Relaxed structures: Au2Bi with Al on 1 of 8 Bi sites

The cell and atoms relaxed within their starting symmetry. The learned potential PET-MAD chose the sites of any additives.

The crystal (AlAu16Bi7), relaxed in r2SCAN:
{"group": "I-42m", "cell": {"a": 7.986, "c": 15.979}, "sites": [["Al", "2a", 0, 0, 0], ["Au", "8i", 0.1242, 0.1242, 0.813], ["Au", "8i", 0.1244, 0.1244, 0.3141], ["Au", "16j", 0.1232, 0.371, 0.9386], ["Bi", "2b", 0, 0, 0.5], ["Bi", "4d", 0, 0.5, 0.25], ["Bi", "8i", 0.2409, 0.2409, 0.1227]]}
